Relaxed surfaces of Tl2Mn2O7 (Fd-3m)

Miller indices refer to the conventional cell with roughly a = 9.9 Å. A slab's termination, or an adsorbate's site, needn't be the most stable one. Unless it was free, the lattice is the bulk crystal's, which may come from another functional.

A (111) slab (8 Mn, 28 O and 8 Tl atoms, net moment 21.4 μB), relaxed in RPBE with the first 18 atoms held:
44
Lattice="7.1532 0 0 -3.5766 6.1949 0 0 0 24.6211" pbc="T T F"
Tl 0 0 10.544
Tl 3.577 0 10.544
Tl -1.788 3.097 10.544
Mn 1.788 3.097 10.544
O -1.788 5.162 11.275
O 0.375 2.281 11.58
O 3.202 2.281 11.58
O 1.788 4.73 11.58
O 3.951 0.216 13.041
O 6.779 0.216 13.041
O 5.365 2.665 13.041
Mn 0 2.065 13.465
Mn 3.577 2.065 13.465
Tl -1.788 5.162 13.465
Mn 1.788 5.162 13.465
O 1.788 1.465 13.889
O 0.375 3.914 13.889
O 3.202 3.914 13.889
Tl 5.365 1.032 7.106
O 0.475 2.339 7.202
O 3.102 2.339 7.202
O 1.788 4.614 7.202
O -1.788 3.599 7.619
O -3.142 5.944 7.619
O -0.434 5.944 7.619
Mn 1.788 1.1 7.682
Mn 0.058 4.096 7.682
Mn 3.519 4.096 7.682
O 1.788 1.39 9.481
O 0.309 3.951 9.481
O 3.267 3.951 9.481
O 5.365 1.032 9.705
O -0.349 1.863 15.3
O 3.926 1.863 15.3
O 1.788 5.566 15.3
O -1.788 5.162 15.756
Tl 1.788 1.13 16.326
Tl 0.084 4.081 16.326
Tl 3.492 4.081 16.326
Mn 5.365 1.032 16.616
O 4.011 0.251 17.342
O 6.718 0.251 17.342
O 5.365 2.595 17.342
O 1.788 3.097 17.336

A (111) slab with O added as an adsorbate (8 Mn, 29 O and 8 Tl atoms, net moment 19.6 μB), relaxed in RPBE with the first 26 atoms held:
45
Lattice="7.1532 0 0 -3.5766 6.1949 0 0 0 24.6211" pbc="T T F"
O 4.011 0.251 6.029
O 6.718 0.251 6.029
O 5.365 2.595 6.029
O 1.788 3.097 6.035
Mn 5.365 1.032 6.755
Tl 1.788 1.13 7.046
Tl 0.084 4.081 7.046
Tl 3.492 4.081 7.046
O -1.788 5.162 7.615
O -0.349 1.863 8.071
O 3.926 1.863 8.071
O 1.788 5.566 8.071
O 1.788 1.465 9.482
O 0.375 3.914 9.482
O 3.202 3.914 9.482
Mn 0 2.065 9.906
Mn 3.577 2.065 9.906
Tl -1.788 5.162 9.906
Mn 1.788 5.162 9.906
O 3.951 0.216 10.33
O 6.779 0.216 10.33
O 5.365 2.665 10.33
O 0.375 2.281 11.791
O 3.202 2.281 11.791
O 1.788 4.73 11.791
O -1.788 5.162 12.097
Tl 3.64 0.037 12.681
Mn 1.845 3.13 12.772
Tl 5.304 3.07 12.892
Tl 3.523 6.156 12.892
O 5.326 1.01 13.698
O 3.261 3.948 13.791
O 1.846 1.397 13.861
O 0.345 3.998 13.861
O -1.727 3.596 15.542
O -3.114 5.999 15.542
Mn 1.825 1.103 15.635
Mn 0.079 4.126 15.635
O -0.438 5.942 15.882
O 0.543 2.378 16.142
O 3.173 2.377 16.073
Mn 3.6 4.144 16.108
O 1.857 4.657 16.073
Tl 5.414 1.061 16.24
O 3.98 4.363 17.635

A (111) slab with Cl added as an adsorbate (1 Cl, 8 Mn, 28 O and 8 Tl atoms, net moment 20.8 μB), relaxed in RPBE with the first 26 atoms held:
45
Lattice="7.1532 0 0 -3.5766 6.1949 0 0 0 24.6211" pbc="T T F"
O 4.011 0.251 6.029
O 6.718 0.251 6.029
O 5.365 2.595 6.029
O 1.788 3.097 6.035
Mn 5.365 1.032 6.755
Tl 1.788 1.13 7.046
Tl 0.084 4.081 7.046
Tl 3.492 4.081 7.046
O -1.788 5.162 7.615
O -0.349 1.863 8.071
O 3.926 1.863 8.071
O 1.788 5.566 8.071
O 1.788 1.465 9.482
O 0.375 3.914 9.482
O 3.202 3.914 9.482
Mn 0 2.065 9.906
Mn 3.577 2.065 9.906
Tl -1.788 5.162 9.906
Mn 1.788 5.162 9.906
O 3.951 0.216 10.33
O 6.779 0.216 10.33
O 5.365 2.665 10.33
O 0.375 2.281 11.791
O 3.202 2.281 11.791
O 1.788 4.73 11.791
O -1.788 5.162 12.097
Tl 7.093 0.035 12.684
Mn 1.764 3.111 12.757
Tl -1.753 3.067 12.93
Tl 0.044 6.179 12.93
O 5.429 0.996 13.688
O 1.731 1.41 13.832
O 0.359 3.923 13.84
O 3.221 3.991 13.832
O -1.803 3.565 15.375
O -0.412 5.974 15.375
Mn 1.758 1.119 15.608
Mn 3.487 4.113 15.608
Mn -0.005 4.133 15.764
O -3.078 5.907 15.812
O 0.486 2.298 16.094
O 3.101 2.34 16.074
O 1.829 4.625 16.094
Tl 5.4 1.012 16.356
Cl -0.52 4.43 17.951
